Relaxed structures from a DFT study of the gas-phase oxidative addition Ru(tmm)(CO)2 + N2H4 → Ru(NH2)2(tmm)(CO)2; tmm: trimethylenemethane

They can include metastable forms and fragments. Learned potentials proposed many of the starting structures.

A free molecule (6 C, 10 H, 2 N, 2 O and 1 Ru atoms, triplet), relaxed in ωB97X-D3(BJ):
21
pbc="F F F"
Ru 0.194 -1.249 0.361
C 0.274 0.828 0.449
H 1.349 1.047 0.507
H -0.178 1.071 1.42
C -0.373 1.624 -0.654
C -1.707 2.009 -0.538
H -2.296 1.759 0.349
H -2.2 2.578 -1.332
C 0.373 1.979 -1.777
H 1.427 1.702 -1.868
H -0.077 2.548 -2.596
C -1.688 -1.169 -0.061
O -2.8 -1.188 -0.316
C 0.608 -1.204 -1.525
O 0.846 -1.246 -2.639
N -0.236 -1.727 2.197
H 0.462 -2.012 2.874
H -1.152 -1.747 2.622
N 2.03 -1.76 0.752
H 2.344 -2.039 1.674
H 2.801 -1.803 0.101

The reactants' complex (6 C, 10 H, 2 N, 2 O and 1 Ru atoms, singlet), relaxed in ωB97X-D3(BJ):
21
pbc="F F F"
Ru -0.266 -0.52 0.087
C 1.143 0.598 -1.196
H 2.003 0.039 -1.576
H 1.358 1.629 -0.89
C -0.149 0.33 -1.769
C -0.407 -1.072 -1.998
H -1.403 -1.362 -2.344
H 0.41 -1.691 -2.38
C -1.239 1.028 -1.145
H -2.258 0.809 -1.479
H -1.069 2.064 -0.827
C 0.925 -1.907 0.613
O 1.649 -2.766 0.843
C -1.854 -1.396 0.639
O -2.834 -1.937 0.891
N 0.018 0.732 1.864
H -0.404 1.628 1.636
H -0.489 0.344 2.651
N 1.386 0.867 2.263
H 1.939 0.811 1.417
H 1.541 1.77 2.701
